Relaxed point defects in Na2HfNbSi2PO12 (Cc)

Each is one defect in a periodic cell, named by the atoms that it adds and removes. Nearby atoms may have rearranged, and its site needn't be the most stable one. Unless it was free, the lattice is the bulk crystal's, which may come from another functional.

Na in place of one O atom (Hf4Na9Nb4O47P4Si8, charge +3), loosely relaxed in r2SCAN:
76
Lattice="0 -8.9553 0 -5.1449 0 7.4268 -10.2855 0 -7.3854" pbc="T T T"
Na -10.13 -2.535 -5.613
O -9.513 -7.933 -5.375
O -8.338 -5.372 -4.871
Si -10.854 -8.407 -4.607
O -6.649 -3.423 -4.162
O -10.506 -0.848 -3.866
O -12.052 -2.865 -3.813
O -5.491 -0.677 -3.801
P -5.726 -8.146 -3.677
Si -7.944 -4.254 -3.737
O -11.602 -7.393 -3.606
Na -5.138 -5.048 -3.511
O -9.253 -3.311 -3.522
Na -13.171 -0.566 -3.205
O -6.574 -7.845 -2.44
O -7.519 -5.088 -2.411
Nb -10.541 -2.315 -2.447
Na -4.883 -1.982 -1.843
O -11.827 -1.152 -1.476
O -4.366 -5.735 -1.411
Na -11.066 -7.623 -1.344
O -11.021 -3.849 -1.34
Hf -7.683 -6.665 -1.243
Na -13.319 -4.817 -1.221
O -9.044 -1.729 -1.231
O -2.873 -8.131 -0.824
O -9.458 -5.934 -0.635
O -8.346 -8.429 -0.385
Si -10.564 -4.855 -0.105
O -14.157 -1.574 -0.071
O -6.852 -1.529 -0.076
O -1.458 -1.327 -0.101
Si -12.672 -0.972 -0.053
P -8.3 -0.969 -0.088
O -12.808 -8.281 0.036
O -14.652 -6.184 0.04
Si -5.014 -5.289 0.024
O -0.24 -3.936 -0.049
O -5.207 -3.666 0.003
P -0.567 -5.413 0.095
Na -7.797 -3.825 0.099
O -6.535 -5.954 0.156
O -11.894 -5.729 0.279
Si -2.619 -0.324 0.313
O -4.026 -1.07 0.58
O -9.938 -3.976 1.087
O -11.798 -1.563 1.123
O -4.099 -5.847 1.201
O -8.943 -1.255 1.242
Nb -13.125 -6.852 1.4
O -1.289 -5.73 1.384
Nb -5.469 -2.192 1.376
O -1.92 -8.507 1.664
Na -7.779 -6.926 2.081
O -6.822 -3.368 2.208
Hf -10.421 -2.328 2.279
O -11.649 -7.565 2.529
Hf -2.861 -6.566 2.515
O -4.02 -2.991 2.534
O -5.938 -0.757 2.545
O -4.221 -7.807 3.269
Si -5.521 -8.662 3.722
Si -7.581 -3.644 3.651
P -3.163 -3.49 3.69
O -9.064 -3.006 3.68
O -9.534 -7.381 3.847
O -3.05 -5.014 3.758
O -7.801 -5.271 3.856
O -6.806 -7.737 4.042
O -6.679 -3.064 4.836
O -3.764 -3.058 5.014
O -5.059 -0.534 5.026
Nb -7.986 -6.714 5.229
Hf -5.392 -2.272 6.057
O -6.545 -5.882 6.3
Na -4.951 -8.364 7.007

Na in place of one O atom (Hf4Na9Nb4O47P4Si8, charge +2, atomic moments summing to 0.6 μB), loosely relaxed in r2SCAN:
76
Lattice="0 -8.9553 0 -5.1449 0 7.4268 -10.2855 0 -7.3854" pbc="T T T"
Na -10.56 -2.375 -5.545
O -9.446 -7.728 -5.315
O -8.201 -5.19 -4.958
O -6.807 -3.158 -3.92
Si -10.167 -8.068 -3.834
O -11.624 -7.41 -3.754
Si -8.048 -4.14 -3.661
O -12.11 -2.787 -3.7
O -10.347 -0.748 -3.738
O -5.488 -0.625 -3.71
P -5.637 -8.098 -3.564
Na -5.219 -4.999 -3.511
O -9.435 -3.31 -3.53
O -9.178 -7.538 -2.707
O -7.673 -5.022 -2.37
Nb -10.561 -2.198 -2.355
O -6.375 -7.697 -2.328
Na -12.7 -6.734 -1.9
Na -5.176 -2.09 -1.829
O -11.982 -1.086 -1.513
Hf -7.986 -6.752 -1.355
O -4.247 -5.732 -1.42
O -2.941 -8.282 -1.191
O -10.943 -3.727 -1.174
O -9.089 -1.538 -1.211
O -9.415 -5.799 -0.268
O -8.16 -8.42 -0.071
O -0.153 -3.937 -0.054
Na -13.23 -3.642 -0.056
O -1.573 -1.371 -0.084
Si -12.77 -0.809 -0.09
Na -0.088 -8.446 0.016
O -13.023 -8.13 0.007
O -6.581 -6.019 -0.014
Si -5.082 -5.41 -0.027
P -0.617 -5.386 0.038
Si -10.665 -4.842 0.014
Na -7.761 -3.959 0.048
O -6.922 -1.667 -0.026
O -14.212 -1.552 -0.032
P -8.298 -0.969 0.021
O -12.101 -5.682 0.119
O -5.232 -3.771 0.066
Si -2.853 -0.382 0.079
O -4.211 -1.255 0.179
O -11.879 -1.392 1.107
O -4.229 -5.98 1.194
O -1.353 -5.669 1.312
O -9.024 -1.37 1.281
O -2.521 -8.452 1.384
O -10.398 -4.026 1.372
Nb -5.426 -2.272 1.384
Nb -12.967 -6.831 1.546
Na -7.688 -6.961 1.856
O -6.896 -3.282 2.221
Hf -10.565 -2.254 2.346
Hf -2.865 -6.714 2.373
O -5.604 -0.717 2.533
O -11.587 -7.535 2.597
O -4.008 -3.032 2.587
O -4.097 -7.707 3.604
Si -7.666 -3.59 3.642
Na -2.578 -0.554 3.627
O -9.452 -7.346 3.736
O -2.928 -5.059 3.693
O -9.162 -2.987 3.685
Si -5.424 -8.606 3.772
O -7.813 -5.222 3.794
P -3.161 -3.566 3.774
O -6.748 -7.679 3.858
O -6.775 -3.02 4.846
Nb -7.975 -6.733 5.077
O -3.839 -3.225 5.094
O -5.186 -0.48 5.134
Hf -5.459 -2.215 6.014
O -6.423 -5.95 6.204

Na in place of one Hf atom (Hf3Na9Nb4O48P4Si8, charge -3), loosely relaxed in r2SCAN:
76
Lattice="0 -8.9553 0 -5.1449 0 7.4268 -10.2855 0 -7.3854" pbc="T T T"
Na -10.354 -2.443 -5.553
O -9.39 -7.808 -5.225
O -8.202 -5.095 -4.961
O -7.026 -2.815 -3.94
Si -10.141 -8.146 -3.78
P -5.612 -8.025 -3.796
O -11.644 -7.527 -3.808
O -10.375 -0.854 -3.769
O -12.14 -2.803 -3.731
Si -8.007 -4.084 -3.641
O -9.516 -3.459 -3.468
Na -5.309 -4.942 -3.401
O -9.346 -7.682 -2.531
O -6.215 -8.173 -2.445
O -7.37 -4.866 -2.433
Nb -10.578 -2.276 -2.352
Na -5.419 -1.354 -1.933
O -12.021 -1.109 -1.555
Na -7.727 -6.872 -1.401
O -4.283 -5.7 -1.404
O -9.015 -1.528 -1.401
O -3.067 -8.307 -1.324
O -10.828 -3.622 -0.978
Na -10.556 -7.577 -0.718
Na -7.682 -4.196 -0.272
O -0.422 -3.878 -0.129
O -6.91 -1.552 -0.087
O -1.592 -1.255 -0.11
Si -12.781 -0.872 -0.111
O -9.344 -5.685 -0.04
O -14.266 -1.502 -0.021
P -8.409 -1.12 -0.012
Si -2.885 -0.287 0.018
O -12.898 -8.214 0.072
O -14.692 -6.099 0.068
O -11.962 -5.788 0.091
Si -5.039 -5.402 0.054
P -0.614 -5.371 0.081
O -5.26 -3.741 0.076
O -6.438 -6.082 0.242
Si -10.643 -4.818 0.181
O -4.232 -1.179 0.169
O -8.603 -8.626 0.258
O -9.041 -2.054 0.997
O -11.828 -1.46 1.009
O -3.965 -5.765 1.167
O -2.558 -8.299 1.263
Nb -5.496 -2.24 1.3
Nb -13.157 -6.661 1.368
O -1.252 -5.609 1.424
Na -8.013 -6.843 1.611
O -10.652 -4.172 1.657
O -6.903 -3.21 2.264
Hf -10.634 -2.291 2.318
Hf -2.786 -6.654 2.456
O -3.993 -2.953 2.466
O -5.72 -0.712 2.514
O -11.687 -7.366 2.572
O -10.263 -0.426 3.143
O -4.189 -7.705 3.425
Si -5.502 -8.574 3.715
O -9.507 -7.083 3.658
O -3.058 -4.992 3.68
Si -7.707 -3.474 3.677
P -3.229 -3.501 3.697
O -9.221 -2.925 3.734
Na -2.613 -0.493 3.743
O -6.812 -7.626 3.827
O -7.762 -5.096 3.883
O -3.962 -3.064 4.947
O -6.848 -2.834 4.861
Nb -8.027 -6.655 5.063
O -5.22 -0.408 5.1
Hf -5.455 -2.175 6.052
O -6.589 -6.004 6.358
Na -5.161 -8.343 7.392

Na in place of one Hf atom (Hf3Na9Nb4O48P4Si8, charge -2, atomic moments summing to 0.8 μB), loosely relaxed in r2SCAN:
76
Lattice="0 -8.9553 0 -5.1449 0 7.4268 -10.2855 0 -7.3854" pbc="T T T"
Na -10.381 -2.45 -5.578
O -9.407 -7.799 -5.234
O -8.198 -5.097 -4.972
Si -10.196 -8.183 -3.877
O -6.989 -2.855 -3.949
P -5.641 -8.032 -3.82
O -10.358 -0.842 -3.783
O -11.626 -7.471 -3.716
O -12.123 -2.783 -3.718
Si -7.998 -4.091 -3.646
O -9.501 -3.44 -3.484
Na -5.299 -4.922 -3.378
O -6.313 -8.183 -2.503
O -9.417 -7.682 -2.541
O -7.429 -4.901 -2.427
Nb -10.585 -2.305 -2.339
Na -5.359 -1.345 -1.919
O -11.985 -1.095 -1.532
Na -7.716 -6.873 -1.357
O -4.295 -5.703 -1.395
O -9.002 -1.517 -1.435
O -3.057 -8.296 -1.284
O -10.824 -3.626 -0.987
Na -10.614 -7.683 -0.603
Na -7.68 -4.17 -0.26
O -9.372 -5.733 -0.116
O -0.423 -3.882 -0.127
O -6.896 -1.554 -0.108
O -1.569 -1.246 -0.092
Si -12.778 -0.884 -0.094
O -11.974 -5.776 0.05
O -14.258 -1.513 -0.024
P -8.39 -1.122 -0.037
O -12.906 -8.221 0.081
O -14.698 -6.101 0.074
Si -5.049 -5.376 0.051
P -0.624 -5.371 0.08
O -5.243 -3.721 0.063
Si -2.856 -0.275 0.057
O -8.591 -8.618 0.212
Si -10.642 -4.83 0.159
O -4.212 -1.152 0.213
O -6.452 -6.05 0.262
O -9.034 -2.051 0.969
O -11.824 -1.468 1.024
O -3.987 -5.758 1.173
O -2.504 -8.289 1.307
Nb -13.151 -6.644 1.333
Nb -5.484 -2.231 1.311
O -1.256 -5.618 1.425
O -10.612 -4.196 1.635
Na -7.983 -6.858 1.66
O -6.893 -3.222 2.252
Hf -10.61 -2.301 2.309
Hf -2.822 -6.62 2.442
O -11.684 -7.374 2.518
O -3.977 -2.942 2.47
O -5.737 -0.711 2.518
O -10.269 -0.429 3.14
O -4.196 -7.698 3.419
Si -5.511 -8.572 3.717
O -9.541 -7.092 3.68
O -3.031 -4.977 3.684
Si -7.694 -3.483 3.668
P -3.218 -3.486 3.703
O -9.206 -2.923 3.718
O -6.826 -7.632 3.835
Na -2.665 -0.469 3.841
O -7.773 -5.104 3.884
O -6.833 -2.843 4.849
O -3.941 -3.053 4.958
Nb -8.035 -6.656 5.072
O -5.206 -0.408 5.096
Hf -5.453 -2.178 6.048
O -6.593 -6.004 6.357
Na -5.148 -8.34 7.339

Na in place of one Nb atom (Hf4Na9Nb3O48P4Si8, charge -4), loosely relaxed in r2SCAN:
76
Lattice="0 -8.9553 0 -5.1449 0 7.4268 -10.2855 0 -7.3854" pbc="T T T"
Na -10.14 -8.509 -7.194
O -9.766 -7.93 -5.163
O -8.085 -4.989 -4.731
P -5.777 -8.084 -3.654
Si -10.327 -7.92 -3.712
O -6.399 -3.276 -3.699
O -11.978 -2.911 -3.718
O -11.811 -7.231 -3.535
Si -7.857 -4.015 -3.518
O -8.998 -2.839 -3.484
O -5.543 -0.634 -3.543
O -10.633 -0.525 -3.229
Na -12.977 -0.18 -2.683
O -9.37 -7.292 -2.56
O -6.492 -7.597 -2.395
Nb -10.497 -2.248 -2.422
O -7.736 -4.782 -2.082
Na -5.151 -2.301 -1.892
Na -12.934 -6.438 -1.564
O -4.41 -5.696 -1.455
Hf -8.008 -6.634 -1.356
O -10.34 -3.931 -1.434
O -3.113 -8.225 -1.259
O -11.929 -1.749 -1.197
O -9.106 -1.42 -1.064
O -12.927 -8.444 -0.369
O -14.875 -6.308 -0.276
O -1.648 -1.258 -0.274
O -0.311 -3.987 -0.152
O -7.988 -8.332 -0.066
P -0.667 -5.473 -0.099
O -9.322 -5.87 0.034
Si -5.117 -5.359 -0.012
Si -10.522 -4.757 -0.046
O -5.222 -3.711 0.029
O -14.234 -1.728 0.041
Si -12.756 -1.015 0.024
Si -2.897 -0.29 -0.005
O -6.599 -5.966 0.102
O -11.988 -5.304 0.107
Na -7.834 -3.888 0.127
O -6.968 -1.654 0.101
O -4.251 -1.194 0.106
P -8.306 -0.849 0.089
Na -13.572 -3.831 0.847
O -4.214 -5.887 1.186
O -1.389 -5.733 1.212
O -10.102 -3.744 1.203
O -2.61 -8.377 1.305
Na -13.234 -6.841 1.368
Nb -5.391 -2.205 1.362
O -11.997 -1.492 1.373
O -9.017 -1.042 1.417
Na -7.875 -6.922 1.842
O -6.74 -3.335 2.241
Hf -2.819 -6.693 2.365
Hf -10.471 -2.173 2.429
O -11.552 -7.642 2.504
O -3.859 -2.873 2.452
O -5.691 -0.685 2.508
Na -10.947 -5.455 2.645
O -4.187 -7.675 3.514
O -3.091 -4.983 3.614
Si -7.575 -3.593 3.639
O -7.934 -5.192 3.65
P -3.118 -3.476 3.691
O -8.919 -2.736 3.676
Si -5.479 -8.587 3.771
O -9.506 -7.383 3.76
O -6.804 -7.671 3.878
O -6.642 -3.177 4.863
O -3.84 -3.029 4.937
Nb -8.146 -6.657 5.029
O -5.149 -0.519 5.074
Hf -5.411 -2.262 6.123
O -6.805 -5.797 6.17

Na in place of one Nb atom (Hf4Na9Nb3O48P4Si8, charge -3, atomic moments summing to 0.8 μB), loosely relaxed in r2SCAN:
76
Lattice="0 -8.9553 0 -5.1449 0 7.4268 -10.2855 0 -7.3854" pbc="T T T"
Na -10.17 -8.503 -7.232
O -9.744 -7.88 -5.134
O -8.078 -5.048 -4.751
O -6.425 -3.314 -3.759
O -11.986 -2.909 -3.705
P -5.773 -8.091 -3.639
Si -10.343 -7.909 -3.643
O -11.805 -7.22 -3.537
Si -7.864 -4.037 -3.53
O -9.033 -2.901 -3.541
O -5.554 -0.647 -3.546
O -10.587 -0.544 -3.34
Na -13.01 -0.201 -2.732
O -9.363 -7.294 -2.538
O -6.486 -7.609 -2.375
Nb -10.497 -2.273 -2.434
O -7.761 -4.801 -2.108
Na -5.119 -2.277 -1.878
Na -12.997 -6.399 -1.595
O -4.413 -5.68 -1.466
O -10.39 -3.935 -1.444
Hf -7.984 -6.646 -1.325
O -3.111 -8.211 -1.23
O -11.897 -1.67 -1.235
O -9.08 -1.44 -1.121
O -12.942 -8.421 -0.381
O -1.64 -1.248 -0.258
O -14.868 -6.297 -0.217
O -8.002 -8.344 -0.078
P -0.671 -5.465 -0.067
O -0.323 -3.978 -0.126
O -9.327 -5.863 0.024
Si -5.114 -5.343 -0.023
Si -10.526 -4.756 -0.041
O -5.218 -3.701 0.032
O -14.221 -1.716 0.029
Si -12.753 -0.996 0.007
Si -2.89 -0.283 0.018
O -6.598 -5.952 0.095
O -12 -5.297 0.122
Na -7.823 -3.892 0.14
O -6.963 -1.659 0.084
O -4.244 -1.183 0.137
P -8.301 -0.867 0.056
Na -13.6 -3.816 0.841
O -4.218 -5.888 1.174
O -10.107 -3.741 1.19
O -2.575 -8.371 1.328
Na -13.158 -6.855 1.307
O -1.379 -5.737 1.252
Nb -5.394 -2.201 1.374
O -11.994 -1.474 1.351
O -9.034 -1.07 1.37
Na -7.839 -6.938 1.864
O -6.753 -3.329 2.24
Hf -2.857 -6.681 2.362
Hf -10.465 -2.161 2.41
O -11.559 -7.635 2.53
O -3.875 -2.875 2.48
O -5.703 -0.679 2.514
Na -10.831 -5.466 2.704
O -4.189 -7.673 3.525
O -3.092 -4.987 3.632
Si -7.585 -3.596 3.639
O -7.935 -5.197 3.656
P -3.129 -3.48 3.711
O -8.943 -2.753 3.666
Si -5.484 -8.588 3.78
O -9.502 -7.396 3.773
O -6.802 -7.666 3.898
O -6.658 -3.165 4.864
Nb -8.139 -6.657 5.045
O -3.833 -3.042 4.97
O -5.144 -0.523 5.079
Hf -5.426 -2.264 6.125
O -6.798 -5.804 6.201

Hf in place of one O atom (Hf5Na8Nb4O47P4Si8, charge +2), loosely relaxed in r2SCAN:
76
Lattice="0 -8.9553 0 -5.1449 0 7.4268 -10.2855 0 -7.3854" pbc="T T T"
Na -10.357 -0.248 -6.163
O -8.263 -4.413 -5.292
O -9.437 -7.309 -4.852
Na -10.774 -4.171 -4.881
P -5.786 -7.872 -3.889
Si -7.935 -3.958 -3.719
O -6.678 -2.961 -3.695
O -10.358 -0.605 -3.725
Si -10.261 -7.9 -3.553
O -11.758 -7.347 -3.644
O -12.073 -2.705 -3.618
O -9.353 -3.282 -3.239
O -7.591 -5.25 -2.845
O -6.555 -7.814 -2.572
Nb -10.515 -2.006 -2.339
O -9.523 -7.571 -2.203
Na -13.016 -7.138 -1.823
Na -5.196 -2.177 -1.81
Hf -7.902 -6.701 -1.485
O -4.241 -5.579 -1.513
O -11.951 -0.921 -1.454
O -9.033 -1.379 -1.245
O -3.107 -8.171 -1.134
O -11.191 -3.492 -1.056
O -9.253 -5.429 -0.56
O -1.538 -1.244 -0.291
O -6.562 -5.919 -0.129
P -0.326 -5.706 -0.07
O -12.031 -5.539 -0.051
Si -5.037 -5.367 -0.095
Si -10.571 -4.706 -0.089
O -14.178 -1.8 -0.102
O -7.991 -8.345 -0.035
O -6.893 -1.669 -0.03
Si -12.772 -0.925 -0.04
P -8.226 -0.88 0.006
Si -2.83 -0.315 0.036
Hf -13.277 -3.795 0.151
O -5.151 -3.745 0.167
O -4.117 -1.287 0.202
O -13.095 -8.349 0.31
Na -7.753 -3.951 0.317
O -12.08 -1.999 0.99
O -4.227 -6.072 1.09
O -1.243 -5.808 1.181
O -9.032 -1.327 1.206
Nb -13.315 -6.58 1.321
O -2.434 -8.51 1.412
O -10.323 -4.031 1.364
Nb -5.402 -2.202 1.39
Na -7.435 -7.024 1.864
Hf -2.83 -6.709 2.282
O -6.847 -3.2 2.274
Hf -10.504 -2.215 2.351
O -5.656 -0.551 2.361
O -11.581 -6.942 2.484
O -4.065 -2.82 2.836
O -10.863 -0.361 3.075
O -2.792 -4.938 3.427
O -4.126 -7.635 3.56
O -7.828 -5.258 3.635
Na -10.347 -5.086 3.622
Si -7.657 -3.635 3.631
Na -2.655 -0.572 3.552
Si -5.394 -8.622 3.724
O -9.122 -2.932 3.662
O -9.497 -7.338 3.752
P -3.109 -3.519 3.823
O -6.752 -7.792 3.982
O -6.794 -3.168 4.896
O -4.962 -0.739 4.861
Nb -7.979 -6.696 5.075
O -3.676 -3.475 5.255
Hf -5.49 -2.275 5.977
O -6.419 -5.959 6.119
O -5.119 -4.1 7.301

Hf in place of one O atom (Hf5Na8Nb4O47P4Si8, charge +4), loosely relaxed in r2SCAN:
76
Lattice="0 -8.9553 0 -5.1449 0 7.4268 -10.2855 0 -7.3854" pbc="T T T"
Na -10.147 -2.254 -5.667
O -8.065 -4.95 -5.284
O -9.344 -7.533 -4.871
Si -7.956 -4.206 -3.809
P -5.676 -8.115 -3.727
O -9.343 -3.361 -3.65
O -6.622 -3.338 -3.749
O -10.212 -0.746 -3.648
Na -12.843 -0.397 -3.608
O -12.159 -2.626 -3.515
Si -9.884 -8.09 -3.398
O -11.407 -7.495 -2.881
O -7.854 -5.407 -2.743
Nb -10.435 -2.324 -2.464
O -6.498 -7.987 -2.436
Na -4.949 -2.145 -1.875
Hf -7.854 -6.875 -1.496
O -4.304 -5.612 -1.459
O -8.809 -1.812 -1.38
O -10.89 -3.75 -1.239
O -11.471 -0.891 -1.215
O -2.922 -8.108 -0.977
Hf -10.948 -7.706 -0.954
O -9.603 -6.061 -0.631
O -8.812 -8.49 -0.272
O -6.698 -5.948 -0.155
O -14.102 -1.517 -0.227
O -11.923 -5.985 -0.11
Si -5.186 -5.264 -0.128
Si -10.677 -4.891 -0.109
O -1.402 -1.17 -0.051
P -8.388 -1.037 -0.104
O -0.289 -3.932 0.038
O -5.406 -3.654 0.024
Si -12.621 -1.026 0.015
O -14.687 -6.236 0.134
P -0.604 -5.411 0.083
O -6.881 -1.211 0.058
O -12.667 -8.299 0.189
O -4.071 -1.261 0.161
Si -2.749 -0.308 0.205
Na -7.897 -3.891 0.405
O -9.108 -1.619 1.079
O -4.473 -5.932 1.166
O -1.41 -5.82 1.287
O -10.219 -4.244 1.278
Nb -5.409 -2.077 1.348
O -12.017 -1.773 1.26
Nb -13.18 -6.698 1.471
O -2.604 -8.446 1.605
Na -7.149 -6.763 2.004
Hf -3.049 -6.589 2.245
O -6.759 -3.149 2.325
Hf -10.519 -2.41 2.352
O -5.539 -0.479 2.413
O -3.928 -2.806 2.52
O -11.606 -7.35 2.573
O -2.846 -4.913 3.443
O -10.593 -0.613 3.403
O -9.087 -3.049 3.63
O -4.159 -7.484 3.699
Na -10.213 -5.141 3.676
Si -7.572 -3.593 3.695
P -3.185 -3.453 3.699
Si -5.383 -8.571 3.795
O -7.695 -5.239 3.764
O -9.493 -7.361 3.856
O -6.76 -7.746 4.026
O -3.993 -3.404 4.979
O -6.849 -3.012 4.99
O -5.022 -0.617 4.985
Nb -7.977 -6.697 5.152
Na -3.885 -5.755 5.311
Hf -5.418 -2.284 6.071
O -6.417 -5.878 6.195
Na -5.045 -8.405 7.038

Hf in place of one O atom (Hf5Na8Nb4O47P4Si8, charge +3, atomic moments summing to 0.9 μB), loosely relaxed in r2SCAN:
76
Lattice="0 -8.9553 0 -5.1449 0 7.4268 -10.2855 0 -7.3854" pbc="T T T"
Na -10.385 -0.282 -6.144
O -8.288 -4.417 -5.4
Na -10.839 -4.069 -4.965
O -9.391 -7.389 -4.835
P -5.737 -7.925 -3.81
Si -7.973 -4 -3.794
O -6.706 -3.019 -3.746
O -10.373 -0.626 -3.748
O -11.752 -7.324 -3.65
O -12.084 -2.707 -3.612
Si -10.286 -7.925 -3.531
O -9.378 -3.297 -3.305
O -7.691 -5.327 -2.95
O -6.539 -7.826 -2.523
Nb -10.494 -2.015 -2.374
O -9.526 -7.63 -2.193
Na -13.108 -6.874 -1.899
Na -5.145 -2.183 -1.797
Hf -7.928 -6.712 -1.488
O -4.202 -5.582 -1.492
O -11.92 -0.895 -1.497
O -9.03 -1.415 -1.261
O -3.044 -8.167 -1.108
O -11.245 -3.501 -1.057
O -9.323 -5.458 -0.571
O -6.579 -5.878 -0.185
O -1.535 -1.284 -0.249
Si -5.038 -5.361 -0.098
Si -10.641 -4.743 -0.098
O -14.139 -1.712 -0.141
Si -12.729 -0.83 -0.096
O -8.006 -8.358 -0.042
P -0.306 -5.679 -0.028
O -12.167 -5.503 -0.047
O -15.306 -4.082 -0.036
O -6.897 -1.68 -0.028
P -8.228 -0.894 0
Hf -13.179 -3.58 0.125
Si -2.815 -0.325 0.062
O -5.128 -3.74 0.169
O -4.121 -1.271 0.217
O -13.026 -8.273 0.289
Na -7.778 -3.946 0.296
O -12.071 -1.922 0.951
O -4.283 -6.097 1.107
O -1.277 -5.761 1.181
O -9.055 -1.354 1.184
O -2.414 -8.51 1.431
Nb -13.241 -6.656 1.437
O -10.44 -4.05 1.352
Nb -5.403 -2.205 1.394
Na -7.324 -7.024 1.846
Hf -2.85 -6.708 2.273
O -6.849 -3.223 2.262
Hf -10.489 -2.24 2.365
O -5.673 -0.559 2.368
O -11.535 -7.019 2.524
O -4.085 -2.825 2.863
O -10.827 -0.418 3.171
O -2.827 -4.949 3.469
O -4.124 -7.648 3.559
O -7.805 -5.279 3.648
Si -7.644 -3.658 3.623
O -9.123 -2.977 3.642
Na -2.676 -0.562 3.587
Si -5.396 -8.63 3.727
Na -10.334 -5.11 3.667
O -9.466 -7.37 3.811
P -3.122 -3.518 3.842
O -6.739 -7.781 3.988
O -6.805 -3.165 4.895
O -4.982 -0.743 4.872
Nb -7.935 -6.696 5.102
O -3.663 -3.444 5.29
Hf -5.506 -2.279 5.973
O -6.334 -5.946 6.129

Hf in place of one Na atom (Hf5Na7Nb4O48P4Si8, charge +3), loosely relaxed in r2SCAN:
76
Lattice="0 -8.9553 0 -5.1449 0 7.4268 -10.2855 0 -7.3854" pbc="T T T"
Hf -10.255 -8.559 -7.261
Na -10.495 -2.965 -5.499
O -9.54 -8.013 -5.368
O -8.376 -5.232 -4.901
O -6.836 -3.197 -4.056
Si -10.169 -8.103 -3.802
O -11.624 -7.412 -3.765
O -5.525 -0.563 -3.77
O -12.042 -2.822 -3.737
P -5.7 -8.035 -3.638
Si -8.052 -4.141 -3.648
O -10.371 -0.746 -3.551
Na -12.812 -0.553 -3.578
Na -5.279 -4.917 -3.455
O -9.424 -3.315 -3.466
O -9.121 -7.433 -2.819
O -7.59 -4.994 -2.378
O -6.361 -7.656 -2.349
Nb -10.542 -2.25 -2.272
Na -12.737 -6.573 -1.853
Na -5.08 -1.813 -1.783
O -4.332 -5.7 -1.456
O -12.071 -1.199 -1.471
O -3.119 -8.356 -1.359
Hf -7.961 -6.722 -1.373
O -10.959 -3.784 -1.171
O -1.576 -5.94 -1.095
O -9.056 -1.62 -1.112
O -9.388 -5.782 -0.3
O -8.181 -8.399 -0.119
O -1.441 -1.179 -0.116
O -13.221 -8.222 -0.039
O -6.585 -5.964 0.017
Si -5.083 -5.362 -0.02
P -0.68 -5.395 0.015
Si -10.624 -4.826 0.047
Si -12.767 -0.88 -0.048
Si -2.794 -0.212 0.004
O -14.902 -6.408 0.051
Na -7.786 -3.921 0.103
O -5.206 -3.707 0.11
O -6.846 -1.565 0.059
O -14.347 -1.42 0.127
P -8.269 -0.939 0.068
O -11.985 -5.775 0.24
O -4.071 -1.03 0.505
O -1.986 -8.078 0.98
O -4.164 -5.982 1.143
O -11.862 -1.312 1.16
O -10.254 -3.971 1.349
O -1.324 -5.371 1.383
O -8.966 -1.301 1.354
Nb -13.085 -6.714 1.484
Nb -5.403 -2.241 1.456
Na -7.702 -6.958 1.84
O -6.868 -3.233 2.289
Hf -10.554 -2.225 2.341
Hf -2.775 -6.584 2.361
O -3.888 -3.12 2.428
O -11.737 -7.487 2.579
O -5.568 -0.882 2.884
O -4.014 -7.785 3.438
O -9.514 -7.264 3.628
Si -7.704 -3.517 3.677
P -3.116 -3.531 3.688
O -9.192 -2.915 3.741
O -7.832 -5.152 3.81
O -2.966 -5.045 3.76
Si -5.372 -8.547 3.883
O -6.68 -7.595 3.904
O -3.875 -2.998 4.901
O -6.847 -2.914 4.908
Nb -8.069 -6.677 5.028
O -5.119 -0.171 5.434
Hf -5.4 -2.316 5.976
O -5.309 -3.989 7.157

Hf in place of one Na atom (Hf5Na7Nb4O48P4Si8, charge +2, atomic moments summing to 0.9 μB), loosely relaxed in r2SCAN:
76
Lattice="0 -8.9553 0 -5.1449 0 7.4268 -10.2855 0 -7.3854" pbc="T T T"
Hf -10.255 -8.579 -7.227
Na -10.443 -3.074 -5.472
O -9.611 -8.084 -5.355
O -8.404 -5.091 -4.941
O -6.789 -3.155 -4.007
Si -10.193 -8.106 -3.791
O -11.651 -7.407 -3.75
O -5.506 -0.56 -3.77
P -5.733 -8.025 -3.691
Si -8.023 -4.107 -3.661
O -12.029 -2.846 -3.729
Na -5.279 -4.938 -3.518
O -10.405 -0.735 -3.501
Na -12.817 -0.554 -3.537
O -9.374 -3.248 -3.43
O -9.158 -7.415 -2.806
O -6.359 -7.666 -2.364
O -7.57 -4.987 -2.4
Nb -10.53 -2.247 -2.238
Na -12.676 -6.536 -1.8
Na -5.109 -1.773 -1.803
O -4.347 -5.701 -1.474
O -12.091 -1.223 -1.459
O -3.133 -8.377 -1.37
Hf -7.942 -6.71 -1.403
O -1.634 -5.929 -1.11
O -10.863 -3.766 -1.139
O -9.042 -1.583 -1.089
O -9.313 -5.759 -0.275
O -8.143 -8.375 -0.111
O -1.454 -1.195 -0.12
O -13.256 -8.252 -0.035
O -14.964 -6.44 0.013
O -6.578 -5.958 0.016
Si -5.081 -5.364 -0.033
P -0.721 -5.416 -0.006
Si -12.779 -0.891 -0.035
Si -2.798 -0.219 -0.004
Si -10.586 -4.843 0.086
Na -7.789 -3.917 0.111
O -5.197 -3.707 0.107
O -6.834 -1.557 0.071
O -14.354 -1.458 0.133
P -8.252 -0.912 0.084
O -11.938 -5.719 0.202
O -4.074 -1.041 0.5
O -2.018 -8.084 0.982
O -4.165 -5.977 1.135
O -11.861 -1.347 1.156
O -1.352 -5.383 1.371
O -10.185 -3.952 1.369
Nb -5.399 -2.25 1.449
O -8.936 -1.26 1.379
Nb -13.174 -6.647 1.469
Na -7.785 -6.91 1.823
O -6.859 -3.25 2.282
Hf -10.534 -2.207 2.349
Hf -2.789 -6.602 2.363
O -3.879 -3.121 2.426
O -11.663 -7.477 2.537
O -5.582 -0.9 2.87
O -4.036 -7.811 3.412
O -9.497 -7.286 3.654
Si -7.697 -3.532 3.673
P -3.109 -3.539 3.687
O -7.839 -5.164 3.79
O -2.978 -5.055 3.758
O -9.171 -2.906 3.756
Si -5.388 -8.57 3.878
O -6.691 -7.612 3.893
O -3.877 -3.004 4.895
O -6.823 -2.941 4.896
Nb -8.099 -6.701 5.003
O -5.127 -0.207 5.418
Hf -5.396 -2.326 5.985
O -5.338 -4.01 7.15
